Relaxed crystal structures

Zr2NbSi (I-4), relaxed in r2SCAN:
{"group": "I-4", "cell": {"a": 10.716, "c": 5.379}, "sites": [["Nb", "8g", 0.0805, 0.0959, 0.2315], ["Zr", "8g", 0.3572, 0.0156, 0.985], ["Zr", "8g", 0.1905, 0.2132, 0.7563], ["Si", "8g", 0.2844, 0.0257, 0.478]]}

Ta2NbSi (I-4), relaxed in r2SCAN:
{"group": "I-4", "cell": {"a": 10.28, "c": 5.122}, "sites": [["Ta", "8g", 0.0833, 0.1007, 0.2352], ["Nb", "8g", 0.3575, 0.0176, 0.9886], ["Ta", "8g", 0.1867, 0.2155, 0.7529], ["Si", "8g", 0.2916, 0.0308, 0.4825]]}

Ta2VSi (I-42m), relaxed in r2SCAN:
{"group": "I-42m", "cell": {"a": 9.952, "c": 5.081}, "sites": [["Ta", "8f", 0.3542, 0, 0], ["Ta", "8i", 0.2124, 0.2124, 0.2377], ["V", "8i", 0.0816, 0.0816, 0.7688], ["Si", "8g", 0.2813, 0, 0.5]]}

Ti2TaSi (I-4), relaxed in r2SCAN:
{"group": "I-4", "cell": {"a": 10.125, "c": 5.091}, "sites": [["Ta", "8g", 0.0828, 0.1077, 0.2251], ["Ti", "8g", 0.3569, 0.0269, 0.9793], ["Ti", "8g", 0.1829, 0.2157, 0.7539], ["Si", "8g", 0.294, 0.0369, 0.4737]]}

Ti2NbSi (I-4), relaxed in r2SCAN:
{"group": "I-4", "cell": {"a": 10.135, "c": 5.11}, "sites": [["Nb", "8g", 0.0829, 0.1073, 0.2287], ["Ti", "8g", 0.3573, 0.0266, 0.9799], ["Ti", "8g", 0.1837, 0.2165, 0.7549], ["Si", "8g", 0.2942, 0.0366, 0.4739]]}

Ru2VSi (Fm-3m), relaxed in PBEsol:
{"group": "Fm-3m", "cell": {"a": 5.872}, "sites": [["V", "4a", 0, 0, 0], ["Ru", "8c", 0.25, 0.25, 0.25], ["Si", "4b", 0.5, 0.5, 0.5]]}

Ti2NbSi (I-4), relaxed in PBEsol:
{"group": "I-4", "cell": {"a": 10.057, "c": 5.065}, "sites": [["Nb", "8g", 0.0825, 0.1062, 0.2296], ["Ti", "8g", 0.3572, 0.0254, 0.98], ["Ti", "8g", 0.1852, 0.2166, 0.7565], ["Si", "8g", 0.2941, 0.0352, 0.4743]]}
